Relaxed structures from a DFT study of O on C's site in C (Fd-3m)

They can include metastable forms and reference structures, such as a clean host or a free molecule. Learned potentials proposed many of the starting structures, and made any amorphous part.

A periodic cell (C255O), relaxed in DD-r2SCAN (17.3% exact exchange):
256
Lattice="-7.0913 7.0913 7.0913 7.0913 -7.0913 7.0913 7.0913 7.0913 -7.0913" pbc="T T T"
C 7.087 5.321 -5.319
C 6.203 4.432 -4.432
C 4.431 6.205 -4.432
C 6.202 7.979 -4.431
C 3.544 3.546 -3.544
C 7.091 3.546 -3.546
C 5.317 5.319 -3.545
C 3.549 7.095 -3.545
C 7.086 7.095 -3.545
C 2.659 2.661 -2.657
C 4.432 4.432 -2.659
C 7.978 4.433 -2.661
C 2.666 6.213 -2.659
C 6.203 6.205 -2.658
C 4.433 7.979 -2.659
C 2.66 9.749 -2.66
C 3.545 1.773 -1.773
C 5.319 3.543 -1.775
C 8.872 3.543 -1.779
C 1.781 3.552 -1.768
C 3.548 5.321 -1.772
C 7.091 5.317 -1.773
C 1.775 7.095 -1.772
C 5.317 7.091 -1.771
C 3.545 8.865 -1.773
C 2.659 0.889 -0.886
C 0.908 2.661 -0.863
C 4.432 2.658 -0.888
C 7.984 2.657 -0.893
C 2.663 4.435 -0.884
C 6.205 4.426 -0.89
C 0.888 6.212 -0.883
C 4.432 6.204 -0.886
C 7.976 6.203 -0.885
C 2.658 7.98 -0.887
C 6.201 7.977 -0.883
C 4.429 9.752 -0.886
C 3.544 0.004 -0.003
C 7.093 0.001 -0.002
C 1.783 1.775 0.012
C 5.319 1.772 -0.002
C 8.875 1.772 -0.011
C 3.547 3.543 0.001
C 7.095 3.541 -0.004
C 0.004 3.552 0.009
C 1.773 5.32 0.002
C 5.318 5.308 -0.006
C 8.865 5.316 -0.001
C -0.001 7.095 0.004
C 3.544 7.092 0.003
C 7.085 7.086 0.003
C 1.761 8.867 -0.011
C 5.313 8.864 0.005
C 2.655 -0.879 0.884
C 6.204 -0.882 0.884
C 13.294 -0.887 0.887
C 0.886 0.889 0.888
C 4.432 0.888 0.886
C 7.984 0.886 0.88
C 11.524 0.886 0.884
C -0.886 2.661 0.887
C 2.664 2.658 0.893
C 6.207 2.656 0.883
C 9.756 2.657 0.88
C 0.888 4.435 0.892
C 4.432 4.424 0.884
C 7.98 4.425 0.883
C -0.888 6.213 0.895
C 2.659 6.203 0.888
C 6.202 6.185 0.876
C 0.884 7.98 0.886
C 4.431 7.98 0.89
C -0.889 9.749 0.889
C 2.635 9.752 0.864
C 0.88 11.526 0.885
C 3.539 -1.758 1.768
C 7.088 -1.77 1.775
C 10.635 -1.775 1.774
C 1.768 0.004 1.773
C 5.318 0.003 1.772
C 8.866 0.001 1.77
C 12.408 0 1.772
C -0.002 1.773 1.774
C 3.547 1.772 1.776
C 7.095 1.771 1.769
C 10.639 1.772 1.77
C -1.773 3.546 1.773
C 1.772 3.543 1.776
C 5.319 3.539 1.771
C 8.868 3.541 1.769
C -0.001 5.321 1.777
C 3.541 5.304 1.77
C 7.093 5.306 1.77
C -1.774 7.095 1.778
C 1.774 7.092 1.773
C 5.312 7.052 1.758
C -0.002 8.865 1.774
C 3.528 8.883 1.757
C -1.775 10.635 1.776
C 1.763 10.644 1.769
C 6.199 -2.652 2.664
C 9.748 -2.658 2.662
C 2.636 -2.631 2.658
C 0.878 -0.878 2.66
C 4.43 -0.88 2.659
C 7.979 -0.882 2.659
C 2.657 0.888 2.661
C 6.206 0.887 2.657
C 9.752 0.887 2.657
C -2.659 2.659 2.658
C 0.884 2.658 2.661
C 4.432 2.655 2.661
C 7.98 2.656 2.656
C -0.888 4.432 2.661
C 2.655 4.424 2.661
C 6.206 4.421 2.658
C 9.754 4.426 2.658
C -2.661 6.205 2.66
C 0.885 6.204 2.661
C 4.424 6.176 2.653
C 7.987 6.185 2.661
C 6.198 7.87 2.665
C -0.888 7.979 2.662
C 2.661 7.98 2.66
C -2.662 9.75 2.661
C 0.885 9.752 2.658
C 3.532 -3.52 3.53
C 1.76 -1.758 3.544
C 5.317 -1.766 3.546
C 8.875 -1.758 3.548
C 3.543 0.003 3.547
C 7.092 0.003 3.545
C -1.774 1.774 3.546
C 1.769 1.772 3.548
C 5.317 1.771 3.546
C 8.865 1.772 3.544
C -3.544 3.543 3.545
C -0.004 3.543 3.548
C 3.542 3.539 3.548
C 7.092 3.539 3.544
C -1.774 5.319 3.546
C 1.765 5.308 3.547
C 5.317 5.299 3.546
C 8.869 5.308 3.545
C 0 7.091 3.546
C 3.529 7.052 3.541
O 5.317 8.525 3.546
C -1.774 8.865 3.546
C 1.776 8.864 3.542
C 7.103 -3.52 3.562
C 7.106 7.052 3.551
C 4.436 -2.652 4.428
C 7.999 -2.631 4.434
C 2.655 -0.882 4.433
C 6.205 -0.88 4.434
C 0.882 0.887 4.435
C 4.429 0.887 4.435
C 7.978 0.888 4.431
C -0.889 2.659 4.434
C 2.654 2.656 4.436
C 6.203 2.655 4.431
C -2.66 4.432 4.432
C 0.881 4.426 4.434
C 4.429 4.421 4.435
C 7.98 4.424 4.432
C -0.887 6.205 4.432
C 2.648 6.185 4.431
C 6.21 6.176 4.439
C 4.436 7.87 4.427
C -2.66 7.979 4.43
C 0.888 7.977 4.43
C 2.672 9.75 4.415
C -0.886 9.75 4.431
C 6.359 -4.262 4.588
C 7.107 -5.3 5.336
C 5.334 -3.52 5.332
C 3.547 -1.77 5.317
C 7.096 -1.758 5.324
C 1.769 0.001 5.322
C 5.316 0.003 5.321
C -0.004 1.772 5.323
C 3.54 1.771 5.324
C 7.087 1.772 5.316
C -1.775 3.546 5.319
C 1.767 3.541 5.323
C 5.315 3.539 5.321
C 8.863 3.543 5.316
C -3.547 5.321 5.316
C -0.002 5.317 5.319
C 3.541 5.306 5.322
C 7.094 5.304 5.322
C -1.774 7.095 5.314
C 1.774 7.086 5.314
C 5.322 7.052 5.334
C 0.002 8.863 5.316
C 3.58 8.861 5.283
C 6.204 -6.203 6.202
C 4.448 -4.433 6.192
C 2.663 -2.66 6.201
C 6.205 -2.631 6.228
C 4.43 -0.882 6.208
C 2.651 0.886 6.212
C 6.203 0.888 6.207
C 0.878 2.657 6.213
C 4.427 2.656 6.209
C 7.97 2.658 6.199
C -4.435 4.435 6.2
C -0.89 4.433 6.207
C 2.654 4.425 6.209
C 6.203 4.424 6.208
C -2.66 6.213 6.198
C 0.886 6.203 6.205
C 4.432 6.185 6.216
C 7.976 6.203 6.205
C -0.885 7.978 6.202
C 2.675 7.972 6.189
C 7.09 -7.09 7.09
C 5.321 -5.319 7.088
C 3.551 -3.548 7.083
C 5.319 -1.758 7.104
C 3.542 0.001 7.094
C 1.76 1.772 7.103
C 5.315 1.772 7.094
C -0.008 3.543 7.101
C 3.54 3.541 7.096
C 7.087 3.543 7.092
C -3.552 3.552 7.083
C -5.321 5.32 7.09
C -1.776 5.333 7.08
C 1.77 5.316 7.093
C 5.317 5.308 7.098
C 3.549 7.086 7.089
C 4.434 -2.658 7.977
C 2.657 -0.888 7.978
C 0.868 0.881 7.995
C 4.428 0.887 7.981
C -0.905 2.658 7.992
C 2.651 2.657 7.985
C 0.881 4.431 7.983
C 4.429 4.426 7.983
C -2.662 4.461 7.956
C 2.658 6.203 7.977
C 3.545 -1.775 8.864
C 1.769 -0.005 8.869
C -0.037 1.77 8.9
C 3.541 1.772 8.868
C 1.763 3.543 8.871
C -1.79 3.571 8.852
C -2.816 2.829 9.595
C 2.655 0.886 9.753
C 0.871 2.658 9.769
C 3.543 0 10.637
C 1.768 1.772 10.641
C 2.658 -0.887 11.522
C 0.882 0.888 11.524
C 1.77 0.001 12.41

A periodic cell (C255O, charge -1, net moment 1 μB), relaxed in DD-r2SCAN (17.3% exact exchange):
256
Lattice="-7.0913 7.0913 7.0913 7.0913 -7.0913 7.0913 7.0913 7.0913 -7.0913" pbc="T T T"
C 7.085 5.324 -5.323
C 6.2 4.437 -4.435
C 9.729 4.44 -4.43
C 7.971 6.209 -4.433
C 3.547 3.548 -3.545
C 7.082 3.548 -3.547
C 10.597 3.557 -3.539
C 5.316 5.322 -3.547
C 8.852 5.324 -3.546
C 3.551 7.099 -3.545
C 3.548 10.632 -3.545
C 2.665 2.661 -2.657
C 6.198 2.659 -2.659
C 9.719 2.665 -2.653
C 4.432 4.434 -2.66
C 7.968 4.435 -2.659
C 2.67 6.217 -2.661
C 6.202 6.207 -2.66
C 4.434 7.981 -2.659
C 2.658 9.751 -2.659
C 3.547 1.772 -1.77
C 7.082 1.771 -1.77
C 10.597 1.779 -1.761
C 5.317 3.544 -1.774
C 8.848 3.549 -1.769
C 1.787 3.551 -1.767
C 3.549 5.323 -1.772
C 7.087 5.319 -1.775
C 1.774 7.095 -1.773
C 5.318 7.093 -1.772
C 3.544 8.865 -1.771
C 2.664 0.886 -0.881
C 6.2 0.883 -0.881
C 9.729 0.888 -0.878
C 0.918 2.654 -0.86
C 4.432 2.658 -0.884
C 7.968 2.659 -0.883
C 2.665 4.434 -0.884
C 6.202 4.427 -0.891
C 9.749 4.431 -0.887
C 0.886 6.209 -0.886
C 4.432 6.205 -0.887
C 2.655 7.979 -0.887
C 6.205 7.976 -0.885
C 4.429 9.748 -0.882
C 2.656 11.524 -0.885
C 3.546 -0.003 0.004
C 7.085 -0.005 0.007
C 10.631 0.006 -0.004
C 1.793 1.777 0.019
C 5.316 1.771 0.004
C 8.852 1.772 0.006
C 0.006 3.548 0.007
C 3.549 3.546 0.005
C 7.087 3.543 0.001
C 1.772 5.319 0.001
C 5.32 5.308 -0.01
C 3.544 7.092 0.002
C 1.754 8.865 -0.011
C 5.315 8.86 0.007
C 3.537 10.632 0.003
C 1.768 12.412 -0.002
C 2.657 -0.888 0.888
C 6.203 -0.895 0.896
C 9.748 -0.885 0.885
C 13.294 -0.877 0.878
C 0.889 0.89 0.886
C 4.433 0.883 0.892
C 7.971 0.885 0.891
C 11.523 0.891 0.881
C -0.886 2.661 0.885
C 2.67 2.657 0.899
C 6.202 2.658 0.889
C 9.75 2.659 0.885
C 0.886 4.432 0.891
C 4.432 4.431 0.887
C 7.979 4.428 0.885
C -0.892 6.212 0.894
C 2.654 6.205 0.887
C 6.202 6.184 0.866
C 0.872 7.978 0.881
C 4.428 7.979 0.891
C 2.627 9.748 0.868
C 0.877 11.528 0.883
C 3.486 8.862 1.744
C 3.54 -1.778 1.779
C 7.087 -1.784 1.784
C 10.637 -1.769 1.77
C 1.77 0 1.774
C 5.317 -0.005 1.778
C 8.861 0 1.774
C 12.408 0.005 1.768
C -0.001 1.774 1.771
C 3.551 1.773 1.781
C 7.088 1.771 1.776
C 10.636 1.773 1.77
C 1.774 3.545 1.777
C 5.318 3.546 1.775
C 8.866 3.543 1.772
C -0.006 5.317 1.776
C 3.544 5.32 1.774
C 7.096 5.312 1.77
C -1.775 7.095 1.777
C 1.751 7.086 1.768
C 5.337 7.078 1.76
C -0.01 8.866 1.77
C 1.755 10.64 1.768
C 2.618 7.967 2.649
C 6.208 -2.68 2.683
C 9.755 -2.654 2.66
C 4.432 -0.893 2.664
C 7.98 -0.887 2.664
C 11.524 -0.881 2.656
C -0.888 0.889 2.658
C 2.659 0.885 2.662
C 6.204 0.884 2.662
C 9.751 0.888 2.658
C -2.659 2.657 2.659
C 0.885 2.658 2.66
C 4.434 2.659 2.664
C 7.977 2.659 2.66
C -0.891 4.429 2.66
C 2.655 4.431 2.661
C 6.205 4.433 2.658
C -2.66 6.204 2.661
C 0.872 6.199 2.66
C 4.428 6.209 2.661
C -0.894 7.979 2.661
C 4.302 9.731 2.66
C 0.871 9.753 2.657
C -0.004 0.003 3.545
C 3.545 -0.003 3.547
C 7.09 -0.002 3.547
C -1.773 1.773 3.546
C 1.772 1.772 3.547
C 5.319 1.773 3.547
C 8.863 1.773 3.546
C -0.006 3.541 3.548
C 3.544 3.547 3.547
C 7.09 3.548 3.545
C -1.776 5.315 3.548
C 1.754 5.307 3.547
C 5.315 5.325 3.543
C -3.544 7.09 3.548
C -0.01 7.088 3.548
C 3.486 7.062 3.545
O 4.897 8.783 3.465
C -1.776 8.865 3.547
C 1.748 8.863 3.545
C 7.115 -3.539 3.583
C 5.318 -1.783 3.551
C 8.884 -1.755 3.551
C 4.436 -2.671 4.434
C 8.01 -2.634 4.428
C 2.659 -0.888 4.432
C 6.206 -0.889 4.434
C 0.885 0.886 4.433
C 4.433 0.886 4.431
C 7.976 0.887 4.432
C -0.889 2.657 4.434
C 2.658 2.659 4.433
C 6.202 2.661 4.43
C -2.66 4.429 4.436
C 0.876 4.424 4.434
C 4.429 4.436 4.43
C 7.977 4.435 4.429
C -4.429 6.203 4.435
C -0.893 6.2 4.437
C 2.627 6.186 4.43
C 6.202 6.224 4.414
C -2.66 7.976 4.436
C 0.871 7.975 4.435
C 4.302 7.978 4.413
C 6.372 -4.294 4.571
C 7.115 -5.282 5.326
C 5.358 -3.543 5.321
C 3.548 -1.779 5.318
C 7.097 -1.767 5.321
C 1.775 -0.001 5.316
C 5.318 -0.001 5.317
C -0.001 1.772 5.321
C 3.548 1.773 5.314
C 7.086 1.775 5.315
C -1.775 3.542 5.324
C 1.768 3.544 5.32
C 8.86 3.547 5.318
C 5.316 3.55 5.315
C -3.546 5.316 5.322
C -0.008 5.312 5.325
C 3.537 5.321 5.314
C 7.087 5.331 5.311
C -5.317 7.096 5.317
C -1.776 7.086 5.325
C 1.755 7.086 5.322
C 5.314 7.135 5.276
C 6.208 -6.182 6.184
C 4.436 -4.431 6.193
C 6.201 -2.64 6.224
C 0.887 -0.888 6.201
C 4.434 -0.887 6.206
C 2.666 0.887 6.198
C 6.201 0.887 6.202
C 0.886 2.656 6.208
C 4.431 2.662 6.202
C 7.967 2.661 6.198
C -0.89 4.424 6.215
C 2.656 4.433 6.206
C 6.201 4.442 6.197
C -2.661 6.197 6.215
C 0.877 6.201 6.21
C 4.426 6.226 6.184
C 7.087 -7.081 7.081
C 5.318 -5.314 7.082
C 3.548 -3.547 7.086
C 1.774 -1.774 7.09
C 5.322 -1.76 7.104
C 0.005 -0.003 7.085
C 3.549 -0.001 7.088
C 7.085 0.002 7.091
C 1.787 1.771 7.08
C 5.315 1.775 7.089
C -0.005 3.538 7.104
C 3.545 3.549 7.089
C 7.084 3.551 7.086
C -1.776 5.305 7.106
C 1.768 5.316 7.095
C 5.316 5.333 7.078
C 4.434 -2.658 7.978
C 2.665 -0.889 7.976
C 0.913 0.888 7.958
C 4.431 0.888 7.977
C -0.889 2.64 7.998
C 2.663 2.662 7.977
C 6.199 2.663 7.974
C -2.666 4.411 7.999
C 0.884 4.427 7.985
C 4.431 4.441 7.97
C 5.318 -3.548 8.863
C 3.549 -1.777 8.864
C 1.786 -0.004 8.86
C 0.025 1.757 8.858
C 3.547 1.774 8.864
C -1.778 3.503 8.908
C 1.775 3.544 8.87
C 5.315 3.551 8.859
C -0.715 0.736 9.6
C 4.431 2.663 9.749
C 2.666 -2.666 9.752
C 0.913 -0.906 9.753
C 2.664 0.887 9.752
C 0.89 2.66 9.759
C 1.787 -1.784 10.636
C 0.025 -0.007 10.622
C 1.777 1.774 10.639
C 0.89 0.895 11.525
C 0.884 -0.879 13.292

A periodic cell (C255O, charge +1, net moment 1 μB), relaxed in r2SCAN:
256
Lattice="-7.1195 7.1195 7.1195 7.1195 -7.1195 7.1195 7.1195 7.1195 -7.1195" pbc="T T T"
C 7.118 5.34 -5.341
C 6.228 4.45 -4.451
C 4.45 6.231 -4.451
C 8.01 6.227 -4.451
C 3.56 3.561 -3.56
C 5.339 5.34 -3.561
C 8.901 5.335 -3.559
C 3.563 7.124 -3.561
C 7.12 7.118 -3.56
C 2.673 2.673 -2.666
C 4.45 4.45 -2.671
C 8.01 4.447 -2.672
C 2.677 6.238 -2.67
C 6.23 6.228 -2.672
C 4.45 8.011 -2.672
C 3.56 1.78 -1.778
C 1.793 3.568 -1.772
C 5.339 3.557 -1.782
C 8.9 3.558 -1.781
C 3.563 5.342 -1.781
C 7.119 5.337 -1.782
C 1.781 7.124 -1.781
C 5.339 7.119 -1.783
C 3.558 8.9 -1.783
C 2.671 0.891 -0.887
C 6.228 0.888 -0.889
C 0.918 2.676 -0.861
C 4.45 2.668 -0.889
C 8.01 2.668 -0.892
C 6.23 4.445 -0.895
C 2.677 4.453 -0.886
C 0.892 6.238 -0.886
C 4.45 6.227 -0.895
C 8.01 6.227 -0.892
C 2.666 8.011 -0.895
C 6.228 8.007 -0.894
C 4.446 9.789 -0.894
C 2.666 11.571 -0.892
C 3.559 -0.002 0.001
C 7.118 -0.002 0.001
C 10.679 0.001 -0.001
C 1.793 1.782 0.015
C 5.339 1.778 0.001
C 8.901 1.781 -0.004
C 0.007 3.568 0.015
C 3.563 3.558 0.002
C 7.119 3.557 -0.002
C 1.78 5.341 0.002
C 5.338 5.331 -0.008
C 8.899 5.338 -0.001
C -0.003 7.124 0.002
C 3.554 7.115 -0.008
C 7.117 7.115 -0.004
C 1.77 8.899 -0.008
C 5.335 8.896 -0.007
C 3.554 10.678 -0.004
C 1.777 12.46 -0.001
C 2.668 -0.89 0.89
C 6.228 -0.893 0.894
C 9.787 -0.891 0.89
C 13.348 -0.887 0.888
C 0.891 0.891 0.892
C 4.45 0.888 0.892
C 8.01 0.888 0.888
C 11.57 0.891 0.889
C -0.888 2.673 0.894
C 2.677 2.669 0.899
C 6.23 2.667 0.889
C 9.791 2.67 0.888
C 4.45 4.444 0.888
C 8.01 4.447 0.888
C 0.892 4.453 0.898
C -0.892 6.238 0.899
C 2.666 6.227 0.888
C 6.229 6.212 0.873
C 0.883 8.011 0.888
C 4.442 8.003 0.873
C 2.651 9.79 0.873
C 0.886 11.571 0.888
C 3.559 -1.781 1.781
C 7.118 -1.783 1.784
C 10.679 -1.779 1.779
C 1.779 -0.002 1.781
C 5.339 -0.002 1.781
C 8.899 0.001 1.779
C 12.459 0.001 1.779
C 0 1.78 1.782
C 3.563 1.778 1.785
C 7.12 1.779 1.779
C 10.679 1.781 1.779
C -1.781 3.561 1.782
C 1.781 3.558 1.784
C 5.339 3.556 1.779
C 8.899 3.559 1.778
C -0.003 5.342 1.784
C 3.554 5.331 1.776
C 7.117 5.335 1.776
C -1.783 7.124 1.785
C 1.77 7.115 1.776
C 5.329 7.091 1.752
C -0.005 8.9 1.779
C 3.53 8.89 1.752
C 1.774 10.678 1.776
C 6.233 7.945 2.606
C 4.384 9.794 2.606
C 6.231 -2.673 2.685
C 9.79 -2.667 2.672
C 4.45 -0.891 2.672
C 8.011 -0.888 2.672
C -0.89 0.89 2.67
C 2.67 0.888 2.672
C 6.229 0.889 2.67
C 9.789 0.891 2.669
C 0.889 2.668 2.672
C 4.45 2.667 2.672
C 8.009 2.669 2.668
C -0.893 4.45 2.672
C 2.666 4.444 2.672
C 6.228 4.445 2.668
C 9.786 4.452 2.669
C -2.673 6.231 2.672
C 0.883 6.227 2.672
C 4.442 6.213 2.664
C 8.005 6.231 2.664
C -0.894 8.011 2.672
C 2.652 8.003 2.664
C 0.885 9.789 2.668
C 2.67 11.565 2.664
O 5.193 8.754 3.415
C 7.141 -3.537 3.583
C 5.341 -1.78 3.563
C 8.912 -1.766 3.562
C 3.559 -0.002 3.561
C 7.119 0.002 3.56
C -1.781 1.78 3.559
C 1.779 1.778 3.561
C 5.339 1.779 3.561
C 8.898 1.781 3.558
C -0.003 3.557 3.561
C 3.558 3.556 3.561
C 7.118 3.559 3.559
C 10.676 3.561 3.56
C -1.783 5.34 3.561
C 1.77 5.331 3.56
C 5.335 5.333 3.557
C 8.894 5.343 3.561
C -0.005 7.119 3.561
C 3.53 7.091 3.551
C 7.103 7.128 3.566
C -1.782 8.9 3.561
C 1.772 8.896 3.557
C -0.002 10.679 3.559
C 3.567 10.664 3.566
C 2.672 -0.893 4.45
C 0.89 0.888 4.45
C 8.008 0.892 4.449
C -0.892 2.669 4.449
C 6.227 2.669 4.449
C 9.787 2.671 4.448
C -2.673 4.45 4.45
C 8.006 4.451 4.448
C 6.223 6.227 4.445
C -0.892 9.788 4.449
C 2.666 9.784 4.445
C 4.463 -2.673 4.452
C 8.037 -2.641 4.457
C 6.231 -0.886 4.453
C 4.448 0.889 4.451
C 2.667 2.667 4.452
C 0.884 4.445 4.451
C 4.446 4.445 4.45
C -0.894 6.228 4.452
C 2.651 6.212 4.451
C 4.384 7.945 4.454
C -2.672 8.009 4.451
C 0.885 8.007 4.45
C 6.399 -4.279 4.62
C 3.562 -1.783 5.34
C 7.126 -1.766 5.348
C 1.78 -0.002 5.34
C 5.338 0.002 5.341
C -0.002 1.778 5.339
C 3.557 1.779 5.342
C 7.116 1.781 5.338
C -1.783 3.559 5.339
C 1.776 3.557 5.341
C 5.337 3.559 5.34
C 8.896 3.561 5.338
C -3.563 5.34 5.34
C -0.004 5.337 5.341
C 3.554 5.335 5.339
C 7.117 5.341 5.339
C -1.782 7.118 5.342
C 1.774 7.115 5.339
C 5.344 7.128 5.325
C -0.002 8.898 5.34
C 3.567 8.905 5.325
C 7.141 -5.317 5.363
C 5.361 -3.537 5.363
C 6.231 -6.215 6.226
C 4.463 -4.448 6.226
C 2.672 -2.672 6.228
C 4.45 -0.888 6.232
C 2.666 0.888 6.232
C 6.227 0.892 6.23
C 0.886 2.668 6.231
C 4.446 2.669 6.231
C 8.003 2.671 6.225
C -0.893 4.447 6.231
C 2.666 4.447 6.232
C 6.226 4.451 6.227
C -2.673 6.227 6.232
C 0.886 6.227 6.232
C 4.442 6.231 6.226
C 2.67 8.003 6.226
C 6.235 -2.641 6.259
C 7.118 -7.116 7.117
C 5.341 -5.337 7.12
C 3.562 -3.56 7.117
C 5.34 -1.766 7.134
C 3.557 0.001 7.121
C 1.775 1.781 7.123
C 5.336 1.781 7.12
C -0.003 3.558 7.121
C 3.556 3.559 7.121
C 7.116 3.561 7.118
C -1.78 5.335 7.123
C 1.777 5.338 7.121
C 5.339 5.343 7.116
C 4.45 -2.667 8.012
C 2.668 -0.891 8.009
C 0.885 0.884 8.011
C 4.447 0.891 8.011
C -0.896 2.665 8.008
C 2.666 2.67 8.013
C 6.226 2.671 8.008
C -2.677 4.446 8.011
C 0.887 4.448 8.013
C 4.447 4.452 8.008
C 3.557 -1.779 8.901
C 1.777 0.001 8.9
C -0.016 1.786 8.908
C 3.557 1.781 8.901
C -1.775 3.545 8.908
C 1.776 3.559 8.903
C 5.338 3.561 8.898
C 4.448 -4.449 9.789
C 2.667 0.891 9.791
C 0.885 2.672 9.804
C 4.448 2.671 9.789
C 3.557 0.001 10.681
C 1.779 1.783 10.682
C 2.666 -0.887 11.569
C 0.885 0.904 11.572
C 1.775 0.004 12.459
C 0.887 -0.887 13.348
